Relaxed surfaces of AlW3 (P4/mmm)

Miller indices refer to the conventional cell with roughly a = 3.1 Å, c = 6.3 Å. A slab's termination, or an adsorbate's site, needn't be the most stable one. Unless it was free, the lattice is the bulk crystal's, which may come from another functional.

A (001) slab (3 Al and 9 W atoms), relaxed in r2SCAN with the first 6 atoms held:
12
Lattice="3.2909 0 0 0 3.2909 0 0 0 30.6145" pbc="T T F"
W 1.645 1.645 11.735
Al 0 0 13.125
W 1.645 1.645 14.514
W 0 0 16.002
W 1.645 1.645 17.49
Al 0 0 18.879
Al 0 0 7.423
W 1.645 1.645 8.721
W 0 0 10.247
W 1.645 1.645 20.317
W 0 0 21.789
W 1.645 1.645 23.037

A (103) slab (14 Al and 42 W atoms), relaxed in r2SCAN:
56
Lattice="3.2909 0 0 0 22.8548 0 0 0 26.3405" pbc="T T F"
Al 0 0.048 7.364
W 1.645 2.104 7.795
W 1.645 13.631 7.938
W 0 15.615 8.341
W 0 4.164 8.381
W 1.645 6.386 8.782
Al 0 8.615 8.809
W 1.645 17.781 8.8
Al 0 20.023 8.794
W 1.645 22.123 9.348
W 1.645 10.741 9.358
W 0 12.813 9.836
W 0 1.397 9.863
W 1.645 3.578 10.316
W 1.645 15.012 10.364
Al 0 5.65 10.812
Al 0 17.097 10.81
W 1.645 7.775 10.925
W 1.645 19.235 10.929
W 0 9.996 11.405
W 0 21.437 11.435
W 1.645 0.771 11.947
W 1.645 12.181 11.932
Al 0 2.915 12.401
Al 0 14.314 12.398
W 1.645 16.46 12.832
W 1.645 5.037 12.86
W 0 7.19 13.17
W 0 18.617 13.17
W 1.645 9.343 13.48
W 1.645 20.775 13.509
Al 0 0.066 13.942
Al 0 11.465 13.939
W 1.645 2.199 14.408
W 1.645 13.609 14.393
W 0 4.384 14.936
W 0 15.797 14.905
W 1.645 6.605 15.415
W 1.645 18 15.411
Al 0 8.729 15.528
Al 0 20.138 15.53
W 1.645 10.802 16.024
W 1.645 22.223 15.977
W 0 1.567 16.505
W 0 12.983 16.478
W 1.645 3.638 16.982
W 1.645 15.112 16.992
Al 0 5.765 17.531
Al 0 17.212 17.546
W 1.645 19.453 17.54
W 1.645 7.994 17.558
W 0 10.216 17.959
W 0 21.62 18
W 1.645 0.749 18.402
W 1.645 12.276 18.545
Al 0 14.331 18.976
